Relaxed structures from a DFT study of interstitial H in amorphous In-Ga-Zn oxide (In:Ga:Zn = 4:1:1)

They can include metastable forms and reference structures, such as a clean host or a free molecule. Learned potentials proposed many of the starting structures, and made any amorphous part.

A periodic cell (Ga12HIn48O102Zn12, charge +1), relaxed in HSE06:
175
Lattice="13.1748 0 0 0 13.1748 0 0 0 13.1748" pbc="T T T"
In 1.169 4.084 0.042
O 1.878 10.582 0.112
In 8.993 4.852 0.224
O 10.233 3.063 0.484
Ga 1.417 6.914 0.506
Ga 11.368 10.09 0.5
In 4.544 4.709 0.632
O 12.614 8.671 0.608
O 1.975 2.164 0.697
O 9.601 9.927 0.73
In 5.425 12.545 0.745
Zn 9.657 1.052 0.958
O 2.517 5.385 0.991
O 9.948 6.766 1.027
O 7.268 11.575 1.018
Ga 6.851 2.418 1.08
Zn 0.684 11.938 1.08
O 3.902 8.485 1.282
O 7.397 8.258 1.518
Ga 3.001 10.077 1.558
O 12.241 10.916 1.889
In 11.564 2.78 2.014
O 5.588 3.428 1.957
O 8.26 1.809 2.105
O 4.309 11.224 2.081
O 8.205 5.037 2.212
O 1.349 7.582 2.168
O 11.181 0.803 2.258
O 4.839 6.056 2.297
Ga 0.194 9.083 2.356
In 8.275 10.352 2.385
O 0.163 3.634 2.529
In 5.545 8.157 2.551
O 0.931 13.14 2.645
O 5.75 0.276 2.706
In 1.494 1.942 2.739
In 8.758 7.061 2.733
O 1.573 10.304 2.74
In 2.897 6.574 3.092
In 6.327 4.85 3.292
In 11.383 12.233 3.268
O 3.337 2.497 3.534
O 9.28 12.021 3.542
O 6.422 9.88 3.563
In 7.691 0.698 3.7
Zn 9.292 4.225 3.658
O 9.158 8.896 3.689
Ga 4.658 1.287 3.817
O 12.63 8.537 3.931
O 10.889 3.28 4.028
In 5.259 11.575 3.976
O 6.758 6.97 4.064
In 1.553 11.947 4.21
O 9.819 6.122 4.329
O 4.049 7.89 4.325
O 3.643 12.938 4.428
O 1.891 5.474 4.521
In 12.782 4.102 4.678
O 6.087 1.965 4.77
O 0.941 2.466 4.848
O 7.723 4.285 4.784
In 11.289 7.34 4.942
O 12.568 11.47 4.867
O 4.842 4.647 5.005
In 7.522 8.752 5.041
In 2.912 3.743 5.124
O 6.851 12.509 5.12
O 2.11 10.337 5.495
Zn 8.965 12.083 5.515
O 8.783 1.06 5.563
In 5.238 6.57 5.72
In 0.227 9.473 5.662
O 12.458 5.798 5.829
Zn 6.291 3.651 5.934
Zn 8.612 5.713 5.982
In 3.677 9.115 6.113
O 4.719 11.008 6.105
O 1.368 13.075 6.056
O 8.093 10.423 6.154
In 10.185 2.393 6.269
Ga 0.503 1.536 6.389
O 11.445 8.794 6.382
O 5.856 8.515 6.488
In 6.748 0.917 6.6
O 12.113 3.218 6.647
O 8.688 7.715 6.566
In 3.372 12.66 6.573
O 11.973 0.779 6.684
In 1.494 6.089 6.687
O 1.969 4.073 6.876
O 6.745 5.721 7.044
O 3.579 6.981 6.993
O 0.808 7.968 6.994
In 12.293 11.976 6.985
O 4.693 0.924 7.108
O 9.524 4.294 7.124
O 10.219 11.666 7.078
In 9.66 9.552 7.208
In 6.42 10.901 7.345
O 6.613 2.793 7.645
O 0.232 10.433 7.782
In 11.683 4.851 7.863
In 7.136 7.664 8.05
O 0.919 1.656 8.249
O 7.343 12.749 8.184
O 9.852 1.363 8.297
O 3.241 9.278 8.277
In 12.371 8.173 8.373
Zn 4.709 2.232 8.512
In 7.721 4.37 8.539
O 2.687 12.072 8.455
O 0.553 5.577 8.622
Zn 9.317 12.554 8.602
O 7.431 9.662 8.744
Ga 1.858 10.39 8.708
In 11.934 1.551 8.802
O 11.074 6.524 8.813
Ga 3.868 7.606 8.771
O 10.706 9.305 8.903
In 1.377 3.622 8.961
H 4.289 11.626 8.977
O 5.251 11.48 9.094
O 3.394 3.379 9.163
O 8.034 6.352 9.411
O 12.275 3.469 9.555
O 5.58 7.698 9.555
O 12.52 12.86 9.565
In 1.404 13.12 9.677
Ga 9.209 1.994 9.931
O 3.079 6.446 9.868
Ga 6.391 13.084 9.875
O 9.114 3.805 10.029
O 6.056 4.344 10.125
O 5.099 1.218 10.196
O 0.2 8.251 10.206
In 9.815 6.301 10.444
O 9.702 11.845 10.396
O 7.693 1.232 10.478
In 6.218 9.936 10.492
O 1.672 10.89 10.512
In 1.111 6.443 10.583
In 3.841 4.638 10.687
In 10.103 9.803 10.714
O 10.772 1.515 10.854
In 6.454 6.231 10.923
O 1.917 1.288 11.101
O 1.694 4.496 11.166
O 6.626 11.893 11.245
In 6.357 2.596 11.398
In 11.408 12.702 11.477
In 11.346 3.377 11.555
O 4.529 9.608 11.605
O 8.102 9.623 11.583
O 10.41 7.956 11.662
Zn 3.803 1.3 11.807
In 0.629 9.543 11.82
Zn 3.275 11.09 11.823
O 11.82 10.546 11.919
O 10.656 5.222 11.985
O 8.06 6.377 12.147
O 4.356 3.269 12.231
O 4.782 6.149 12.222
O 1.991 7.833 12.218
In 8.309 11.708 12.381
Zn 3.99 7.986 12.471
Ga 0.894 1.299 12.629
O 3.847 12.722 12.605
O 13.137 12.944 12.727
O 12.845 2.72 12.784
O 7.376 3.618 12.919
O 0.062 5.943 12.907
In 8.675 8.172 13.021
O 9.935 12.763 13.001
O 6.184 1.178 13.101
Zn 11.53 6.877 13.056

A periodic cell (Ga12HIn48O102Zn12, charge +1), relaxed in r2SCAN:
175
Lattice="13.1748 0 0 0 13.1748 0 0 0 13.1748" pbc="T T T"
O 1.898 10.642 0.122
In 1.09 4.111 0.233
In 8.874 4.818 0.196
O 10.15 3.067 0.429
Ga 11.37 10.072 0.481
In 4.581 4.729 0.619
Ga 1.352 6.941 0.56
O 12.657 8.685 0.601
O 1.897 2.146 0.716
O 9.613 9.866 0.72
In 5.548 12.469 0.664
Zn 9.645 1.142 0.941
O 2.52 5.431 1.047
O 9.939 6.663 1.028
Zn 0.683 11.961 1.036
Ga 6.694 2.278 1.212
O 3.916 8.507 1.299
Ga 3.038 10.111 1.549
O 7.497 8.233 1.625
O 7.424 11.93 1.78
O 12.282 10.918 1.862
In 11.525 2.849 1.964
O 5.495 3.458 2.017
O 4.421 11.228 2.022
O 11.181 0.851 2.199
O 8.316 1.972 2.234
O 8.185 4.944 2.233
O 1.356 7.647 2.212
O 5.74 0.812 2.314
O 4.877 6.126 2.271
Ga 0.202 9.152 2.385
In 8.458 10.258 2.446
O 0.117 3.731 2.466
In 5.6 8.155 2.551
O 0.732 13.114 2.704
In 1.324 1.93 2.761
In 8.851 6.89 2.806
O 1.64 10.351 2.769
In 2.931 6.635 3.101
In 7.916 0.19 3.232
O 3.212 2.443 3.345
In 6.319 4.89 3.296
In 11.645 12.342 3.3
Zn 8.964 3.56 3.438
O 6.504 9.779 3.607
O 9.58 11.936 3.647
Ga 4.605 1.283 3.669
O 9.351 8.755 3.748
O 10.801 3.222 4.007
O 12.618 8.589 3.954
In 5.292 11.423 3.97
O 6.851 6.92 4.12
In 1.667 11.983 4.242
O 4.104 7.957 4.348
O 3.746 12.852 4.317
O 9.931 5.995 4.394
O 1.93 5.512 4.552
In 12.608 4.197 4.677
O 7.679 4.071 4.798
O 6.725 12.69 4.771
O 0.872 2.641 4.86
In 3.006 3.725 4.915
O 4.845 4.788 4.92
In 11.113 7.525 4.985
O 12.736 11.51 4.961
In 7.642 8.725 5.072
O 5.273 2.042 5.202
O 8.761 1.051 5.41
O 2.182 10.393 5.565
Zn 9.125 12.177 5.569
In 5.289 6.646 5.739
In 0.298 9.479 5.665
O 1.669 0.173 5.917
Zn 8.659 5.577 5.885
O 12.485 5.862 5.902
Zn 6.145 3.706 5.957
O 8.144 10.526 6.021
O 4.828 11.027 6.138
In 10.07 2.456 6.195
In 3.726 9.151 6.167
In 6.746 0.955 6.34
Ga 0.562 1.582 6.37
O 11.484 8.928 6.444
O 8.838 7.678 6.535
O 12.076 0.735 6.627
O 5.964 8.56 6.556
In 3.535 12.698 6.612
O 12.008 3.219 6.68
In 1.557 6.079 6.692
O 2.37 4.083 6.825
O 6.793 5.715 7.009
O 3.643 7.023 7.041
O 0.887 7.971 7.023
O 10.259 11.693 7.138
In 12.313 11.939 7.118
O 9.47 4.281 7.237
In 9.633 9.606 7.314
In 6.521 10.784 7.426
O 6.555 2.786 7.63
O 4.987 0.589 7.664
H 2.906 3.935 7.673
O 0.298 10.4 7.848
O 7.419 12.753 7.844
In 11.768 4.919 7.862
In 7.285 7.635 8.061
O 9.794 1.354 8.189
O 0.877 1.722 8.258
O 3.327 9.344 8.317
In 12.426 8.337 8.386
O 2.568 12.174 8.379
Zn 4.767 2.378 8.529
In 7.665 4.355 8.539
O 0.683 5.386 8.629
O 7.846 9.605 8.612
Zn 9.219 12.492 8.575
In 11.861 1.578 8.678
Ga 1.957 10.46 8.743
O 11.206 6.597 8.848
Ga 3.945 7.678 8.816
O 3.313 3.475 9.046
O 10.78 9.428 9.016
Ga 6.06 0.002 9.273
O 5.638 11.385 9.31
O 8.117 6.268 9.427
In 1.224 3.431 9.474
O 5.678 7.801 9.541
O 12.44 12.863 9.486
O 12.171 3.446 9.629
In 1.34 13.127 9.697
Ga 9.065 1.745 9.834
O 3.132 6.498 9.887
O 5.941 4.461 10.078
O 5.147 1.386 10.239
O 0.286 8.292 10.195
O 7.631 0.697 10.32
O 8.436 3.37 10.275
In 9.89 6.506 10.445
O 9.555 11.88 10.412
O 1.658 10.998 10.535
In 1.156 6.475 10.554
In 3.868 4.674 10.69
In 6.174 9.963 10.741
O 10.645 1.454 10.789
In 9.88 9.828 10.757
In 6.461 6.337 10.92
O 1.8 1.515 10.985
In 6.521 2.659 11.342
O 1.708 4.531 11.285
O 7.97 9.097 11.33
In 11.386 12.668 11.441
O 4.307 9.577 11.546
In 11.203 3.298 11.584
Zn 3.774 1.4 11.777
O 10.477 8.014 11.761
In 0.63 9.577 11.83
Zn 3.288 11.199 11.824
O 10.534 5.176 11.876
O 11.781 10.579 11.906
In 8.096 12.629 12.018
O 4.369 3.25 12.22
O 4.764 6.184 12.224
O 8.02 6.34 12.192
O 1.936 7.811 12.249
O 6.496 11.44 12.224
Zn 3.923 7.976 12.502
Ga 0.848 1.361 12.595
O 0.006 12.95 12.628
O 3.832 12.863 12.597
O 12.768 2.743 12.801
O 6.743 1.023 12.972
O 13.167 5.915 13.031
O 9.883 12.882 12.96
O 7.144 3.648 13.066
Zn 11.507 6.859 13.107
In 8.652 8.134 13.066

A periodic cell (Ga12HIn48O102Zn12, charge +1), relaxed in HSE06:
175
Lattice="13.1748 0 0 0 13.1748 0 0 0 13.1748" pbc="T T T"
O 1.893 10.635 0.112
In 1.091 4.105 0.217
In 8.879 4.836 0.196
O 10.197 3.103 0.47
Ga 11.369 10.074 0.49
In 4.55 4.749 0.614
Ga 1.336 6.921 0.561
O 12.649 8.685 0.616
O 1.876 2.153 0.729
O 9.614 9.86 0.717
In 5.55 12.482 0.659
Zn 9.687 1.169 0.933
O 2.508 5.416 1.032
O 9.922 6.676 1.016
Zn 0.675 11.957 1.046
Ga 6.697 2.278 1.2
O 3.931 8.529 1.292
Ga 3.045 10.123 1.535
O 7.484 8.245 1.604
O 7.39 11.916 1.83
O 12.275 10.915 1.874
In 11.507 2.861 2.029
O 5.515 3.499 1.974
O 4.417 11.248 2.004
O 11.212 0.857 2.209
O 8.316 1.958 2.229
O 8.187 4.977 2.228
O 1.381 7.655 2.197
O 5.728 0.837 2.299
O 4.855 6.142 2.266
Ga 0.211 9.144 2.387
In 8.432 10.246 2.423
O 0.107 3.674 2.543
In 5.602 8.155 2.539
O 1.642 10.353 2.748
O 0.756 13.109 2.727
In 1.327 1.919 2.772
In 8.859 6.919 2.8
In 2.938 6.667 3.111
In 7.922 0.19 3.227
In 6.317 4.919 3.272
In 11.643 12.339 3.3
O 3.2 2.428 3.375
Zn 8.926 3.561 3.42
O 6.473 9.766 3.607
Ga 4.599 1.264 3.672
O 9.3 8.788 3.716
O 9.587 11.98 3.658
In 5.318 11.432 3.938
O 10.754 3.23 4.024
O 12.651 8.561 3.963
O 6.845 6.927 4.108
In 1.691 11.953 4.234
O 4.114 7.965 4.345
O 3.769 12.823 4.303
O 9.928 6.042 4.394
O 1.989 5.545 4.566
O 7.666 4.101 4.782
In 12.555 4.084 4.753
O 6.728 12.702 4.755
O 0.883 2.624 4.933
In 3.017 3.75 4.902
O 4.857 4.796 4.895
O 12.744 11.494 4.949
In 11.209 7.448 5.006
In 7.631 8.731 5.06
O 5.27 2.026 5.197
O 8.723 1.079 5.445
O 2.183 10.348 5.542
Zn 9.101 12.185 5.574
In 5.284 6.648 5.726
In 0.305 9.462 5.674
O 1.745 0.127 5.897
Zn 6.141 3.698 5.925
Zn 8.627 5.62 5.881
O 12.505 5.79 5.902
O 8.138 10.52 6.014
O 4.846 11.028 6.141
In 3.756 9.159 6.153
In 6.719 0.946 6.337
In 9.921 2.527 6.264
Ga 0.655 1.5 6.393
O 11.476 8.897 6.431
O 8.798 7.683 6.532
O 5.954 8.562 6.547
In 3.57 12.665 6.628
O 12.173 0.695 6.666
O 11.871 3.196 6.736
In 1.592 6.08 6.684
O 2.438 4.116 6.819
O 6.748 5.743 7.021
O 3.643 7.045 7.026
O 0.834 7.93 7.019
O 10.254 11.676 7.139
In 12.293 11.899 7.075
O 9.366 4.315 7.251
In 9.623 9.587 7.29
In 6.534 10.779 7.429
O 6.526 2.799 7.608
O 4.988 0.576 7.677
H 2.934 3.947 7.678
O 0.284 10.394 7.838
O 7.421 12.745 7.817
In 11.83 4.904 7.898
In 7.27 7.642 8.059
O 9.811 1.354 8.206
O 0.918 1.732 8.263
O 3.302 9.342 8.296
In 12.409 8.328 8.388
O 2.546 12.176 8.375
Zn 4.768 2.376 8.535
In 7.599 4.38 8.536
In 11.879 1.585 8.638
O 0.711 5.366 8.618
O 7.852 9.599 8.584
Zn 9.218 12.487 8.587
Ga 1.945 10.463 8.735
O 11.223 6.567 8.848
Ga 3.96 7.693 8.796
O 10.746 9.377 9.001
O 3.314 3.477 9.063
Ga 6.091 0.002 9.268
O 5.675 11.386 9.321
O 8.106 6.283 9.434
In 1.242 3.422 9.496
O 5.678 7.807 9.536
O 12.447 12.921 9.546
O 12.204 3.423 9.634
In 1.334 13.13 9.696
Ga 9.063 1.748 9.84
O 3.15 6.51 9.865
O 5.924 4.5 10.084
O 5.198 1.402 10.236
O 8.35 3.34 10.233
O 0.268 8.281 10.197
O 7.671 0.632 10.288
In 9.887 6.505 10.42
O 9.591 11.864 10.422
In 1.189 6.493 10.508
O 1.647 10.986 10.525
In 3.869 4.691 10.688
O 10.611 1.483 10.829
In 9.897 9.824 10.752
In 6.183 9.991 10.776
In 6.453 6.36 10.922
O 1.825 1.49 10.993
In 6.517 2.695 11.343
O 1.706 4.567 11.276
O 7.982 9.123 11.324
O 4.321 9.584 11.548
In 11.385 12.684 11.455
In 11.222 3.302 11.592
O 10.464 8 11.74
Zn 3.802 1.399 11.759
O 10.481 5.148 11.833
In 0.626 9.575 11.825
Zn 3.278 11.198 11.818
O 11.792 10.577 11.919
In 8.105 12.641 12.011
O 4.38 3.269 12.211
O 4.753 6.188 12.22
O 7.978 6.353 12.218
O 1.909 7.793 12.246
O 6.532 11.438 12.261
Zn 3.907 7.986 12.503
Ga 0.858 1.357 12.593
O 3.856 12.859 12.577
O 12.807 2.756 12.742
O 13.169 12.963 12.653
O 6.738 1.02 12.961
O 9.876 12.894 12.96
O 7.213 3.611 13.055
O 13.132 5.885 13.117
Zn 11.5 6.88 13.117
In 8.642 8.14 13.052

A periodic cell (Ga12HIn48O102Zn12, charge +1), relaxed in r2SCAN:
175
Lattice="13.1748 0 0 0 13.1748 0 0 0 13.1748" pbc="T T T"
O 1.888 10.642 0.13
In 1.154 4.094 0.215
In 8.798 4.804 0.192
O 10.084 3.074 0.301
Ga 1.286 6.923 0.534
Ga 11.373 10.063 0.472
O 1.912 2.086 0.63
In 4.656 4.724 0.591
O 12.664 8.691 0.581
O 9.621 9.854 0.738
In 5.549 12.441 0.665
Zn 9.644 1.156 0.951
O 2.553 5.467 0.999
Zn 0.668 11.984 0.983
O 9.926 6.572 1.063
Ga 6.644 2.238 1.256
O 3.871 8.449 1.349
Ga 3.027 10.087 1.543
In 11.64 2.886 1.685
O 7.56 8.252 1.725
O 12.295 10.927 1.842
O 7.437 11.903 1.814
O 4.453 11.15 1.999
O 11.246 0.884 2.11
O 5.444 3.431 2.084
O 8.293 1.937 2.239
O 4.939 6.144 2.235
O 1.287 7.609 2.195
O 5.712 0.783 2.285
O 0.256 3.707 2.275
O 8.153 4.907 2.319
Ga 0.194 9.152 2.364
In 5.632 8.169 2.55
In 8.494 10.239 2.486
In 1.322 1.925 2.716
O 0.751 13.097 2.668
O 1.661 10.296 2.797
In 8.887 6.838 2.868
In 2.971 6.712 2.997
In 7.941 0.156 3.27
In 6.303 4.903 3.278
In 11.676 12.392 3.261
O 3.195 2.376 3.38
Zn 8.981 3.489 3.411
O 10.865 3.397 3.556
Ga 4.615 1.242 3.675
O 6.538 9.749 3.65
O 9.626 11.938 3.674
O 9.391 8.72 3.808
O 12.607 8.613 3.947
In 5.294 11.37 3.956
O 6.91 6.844 4.187
In 1.688 11.966 4.201
O 4.166 7.966 4.333
O 3.771 12.801 4.284
O 2.127 5.59 4.525
O 9.952 6 4.514
In 12.409 4.103 4.683
O 0.784 2.663 4.831
O 6.69 12.65 4.751
In 3.064 3.762 4.851
O 4.986 4.739 4.939
O 12.756 11.514 4.942
In 11.122 7.57 4.987
O 8.061 3.836 5.11
In 7.662 8.701 5.114
O 5.348 2.041 5.159
O 8.723 0.971 5.444
In 0.31 9.493 5.64
O 2.188 10.417 5.594
Zn 9.179 12.154 5.614
O 1.744 0.192 5.826
In 5.301 6.631 5.759
O 12.563 5.78 5.887
Zn 6.274 3.673 5.972
Zn 8.706 5.648 6.045
O 8.167 10.513 6.053
O 4.823 10.992 6.135
In 3.711 9.124 6.159
In 6.696 0.882 6.335
Ga 0.611 1.532 6.302
In 9.575 2.652 6.353
O 11.476 8.966 6.472
O 12.147 0.692 6.606
O 11.634 3.184 6.559
In 1.555 6.048 6.622
O 8.822 7.679 6.625
O 5.975 8.549 6.577
In 3.528 12.64 6.602
O 2.413 4.055 6.759
O 3.65 7.024 7.034
O 0.897 7.959 6.957
O 6.785 5.719 7.075
In 12.326 11.919 7.107
O 10.274 11.653 7.235
In 9.608 9.593 7.39
In 6.489 10.758 7.435
O 9.417 4.441 7.541
H 2.936 3.924 7.614
O 4.95 0.572 7.658
O 6.601 2.762 7.668
In 11.805 4.838 7.824
O 7.369 12.71 7.845
O 0.254 10.363 7.893
In 7.251 7.644 8.129
O 9.691 1.375 8.191
O 0.86 1.743 8.187
In 12.452 8.342 8.349
O 3.305 9.342 8.313
O 2.486 12.161 8.334
Zn 4.777 2.366 8.521
In 11.798 1.579 8.552
O 0.738 5.323 8.575
Zn 9.154 12.501 8.596
In 7.583 4.407 8.688
O 7.79 9.63 8.662
O 11.423 6.531 8.82
Ga 3.918 7.677 8.814
Ga 1.936 10.442 8.761
O 3.341 3.487 9.019
O 10.574 9.008 9.131
O 5.57 11.37 9.323
Ga 6.028 13.152 9.29
In 1.249 3.395 9.443
O 12.399 12.882 9.445
O 12.164 3.416 9.555
O 8.114 6.349 9.573
O 5.637 7.822 9.572
In 1.289 13.132 9.659
Ga 9.008 1.728 9.87
O 3.093 6.511 9.877
O 5.929 4.525 10.133
O 5.137 1.38 10.243
O 0.281 8.298 10.172
O 7.625 0.596 10.302
In 10.028 6.699 10.269
O 8.333 3.311 10.385
O 9.568 11.852 10.405
In 1.112 6.449 10.511
O 1.644 11.002 10.541
In 3.845 4.695 10.678
In 6.157 9.954 10.748
O 10.623 1.47 10.756
In 9.848 9.837 10.831
O 1.777 1.523 10.926
In 6.442 6.41 11.001
O 1.695 4.514 11.254
In 6.456 2.655 11.396
O 7.94 9.054 11.368
In 11.365 12.691 11.414
In 11.14 3.362 11.491
O 4.303 9.572 11.604
Zn 3.731 1.393 11.794
O 10.401 5.241 11.75
O 10.445 8.009 11.837
In 0.618 9.564 11.831
Zn 3.275 11.196 11.824
O 11.764 10.583 11.89
In 8.088 12.622 12.043
O 4.339 3.241 12.205
O 4.683 6.176 12.203
O 1.894 7.805 12.238
O 6.505 11.413 12.243
Ga 0.804 1.382 12.526
Zn 3.867 7.955 12.51
O 7.696 6.359 12.552
O 3.838 12.851 12.594
O 13.167 12.957 12.569
O 12.73 2.781 12.726
O 6.746 1.021 12.971
O 13.137 5.875 12.97
O 9.88 12.896 12.952
O 7.013 3.668 13.147
Zn 11.443 6.745 13.067
In 8.638 8.104 13.116

A periodic cell (Ga12HIn48O102Zn12, charge +1), relaxed in HSE06:
175
Lattice="13.1748 0 0 0 13.1748 0 0 0 13.1748" pbc="T T T"
O 1.877 10.631 0.108
In 1.144 4.077 0.225
In 8.824 4.807 0.191
O 10.138 3.096 0.363
Ga 1.279 6.902 0.544
Ga 11.365 10.07 0.479
O 1.942 2.074 0.613
In 4.576 4.745 0.579
O 12.636 8.682 0.602
In 5.535 12.47 0.649
O 9.617 9.828 0.741
Zn 9.684 1.177 0.954
O 2.534 5.453 1.002
Zn 0.665 11.976 0.992
O 9.893 6.588 1.061
Ga 6.656 2.247 1.237
O 3.886 8.488 1.329
Ga 3.029 10.11 1.518
In 11.664 2.897 1.747
O 7.531 8.258 1.692
O 12.28 10.933 1.843
O 7.404 11.921 1.835
O 5.447 3.475 2.009
O 4.436 11.192 1.984
O 11.252 0.905 2.164
O 8.29 1.931 2.248
O 4.897 6.17 2.217
O 1.313 7.627 2.189
O 5.696 0.816 2.266
O 0.303 3.646 2.263
O 8.143 4.907 2.329
Ga 0.199 9.156 2.354
In 8.441 10.254 2.43
In 5.613 8.179 2.531
In 1.368 1.899 2.7
O 0.781 13.091 2.679
O 1.653 10.314 2.758
In 8.838 6.842 2.85
In 2.962 6.729 3.024
In 6.273 4.942 3.214
In 7.942 0.164 3.267
In 11.665 12.387 3.258
O 3.209 2.38 3.406
Zn 8.984 3.485 3.417
O 10.879 3.459 3.58
O 6.504 9.76 3.623
Ga 4.622 1.23 3.682
O 9.617 11.964 3.676
O 9.314 8.778 3.76
O 12.601 8.623 3.933
In 5.293 11.392 3.929
O 6.897 6.872 4.148
In 1.688 11.934 4.202
O 4.176 7.965 4.33
O 3.774 12.797 4.286
O 2.184 5.594 4.546
O 9.967 6.122 4.503
O 6.672 12.676 4.726
In 12.396 3.99 4.799
O 0.785 2.592 4.854
In 3.105 3.776 4.853
O 5.028 4.745 4.904
In 10.931 7.839 4.877
O 12.752 11.484 4.907
O 5.362 2.046 5.15
O 8.125 3.849 5.134
In 7.598 8.735 5.104
O 8.693 0.991 5.481
O 2.185 10.339 5.538
In 0.329 9.426 5.644
Zn 9.142 12.175 5.617
O 1.767 0.109 5.846
In 5.3 6.624 5.751
Zn 6.322 3.671 5.918
O 12.69 5.574 6.019
Zn 8.76 5.673 6.048
O 8.137 10.524 6.045
In 3.736 9.121 6.149
O 4.827 10.994 6.138
In 6.678 0.878 6.333
Ga 0.66 1.46 6.316
In 9.514 2.658 6.43
O 11.461 9.033 6.449
O 12.2 0.632 6.622
In 1.558 6.006 6.648
O 8.81 7.736 6.58
O 5.959 8.547 6.567
In 3.55 12.624 6.625
O 11.567 3.112 6.659
O 2.482 4.06 6.761
O 3.656 7.028 7.022
O 0.838 7.902 6.974
In 12.287 11.846 7.024
O 6.791 5.757 7.059
O 10.245 11.671 7.231
In 9.581 9.624 7.395
In 6.486 10.768 7.447
O 6.592 2.784 7.638
H 2.958 3.895 7.629
O 9.39 4.463 7.564
O 4.954 0.572 7.66
O 7.365 12.71 7.831
In 11.847 4.813 7.876
O 0.258 10.36 7.863
In 7.254 7.651 8.114
O 9.703 1.369 8.238
O 0.886 1.738 8.185
In 12.423 8.323 8.348
O 3.284 9.33 8.289
O 2.5 12.154 8.352
In 11.81 1.571 8.511
Zn 4.794 2.374 8.524
O 0.761 5.297 8.638
O 7.786 9.623 8.637
Zn 9.149 12.512 8.634
In 7.55 4.428 8.667
Ga 1.926 10.439 8.748
O 11.382 6.519 8.823
Ga 3.936 7.682 8.796
O 3.335 3.47 9.04
O 10.606 9.079 9.094
O 5.604 11.376 9.341
Ga 6.056 13.157 9.291
In 1.257 3.369 9.484
O 12.39 12.943 9.514
O 12.183 3.369 9.579
O 8.105 6.361 9.559
O 5.647 7.819 9.555
In 1.269 13.132 9.63
Ga 9.007 1.738 9.903
O 3.117 6.526 9.876
O 5.91 4.558 10.116
O 5.187 1.397 10.236
O 0.264 8.275 10.17
O 7.666 0.537 10.281
O 8.26 3.302 10.338
In 10.009 6.614 10.294
O 9.589 11.827 10.434
In 1.145 6.453 10.486
O 1.625 10.98 10.525
In 3.844 4.706 10.666
O 10.564 1.482 10.849
In 9.875 9.815 10.82
In 6.166 9.982 10.786
O 1.786 1.494 10.917
In 6.433 6.418 10.987
O 1.705 4.532 11.274
In 6.449 2.694 11.4
O 7.952 9.085 11.364
In 11.357 12.698 11.439
In 11.182 3.335 11.527
O 4.312 9.578 11.594
Zn 3.746 1.397 11.769
O 10.392 5.184 11.754
O 10.43 7.975 11.806
In 0.607 9.553 11.813
Zn 3.255 11.194 11.8
O 11.77 10.569 11.903
In 8.097 12.631 12.05
O 4.363 3.26 12.188
O 4.686 6.185 12.203
O 1.867 7.789 12.242
O 6.532 11.415 12.281
Ga 0.826 1.363 12.524
O 7.727 6.35 12.5
Zn 3.85 7.966 12.499
O 3.853 12.847 12.557
O 13.151 12.963 12.599
O 12.767 2.763 12.721
O 6.734 1.021 12.957
O 9.872 12.881 12.983
O 7.11 3.628 13.13
O 13.107 5.849 13.06
Zn 11.45 6.792 13.112
In 8.625 8.101 13.092
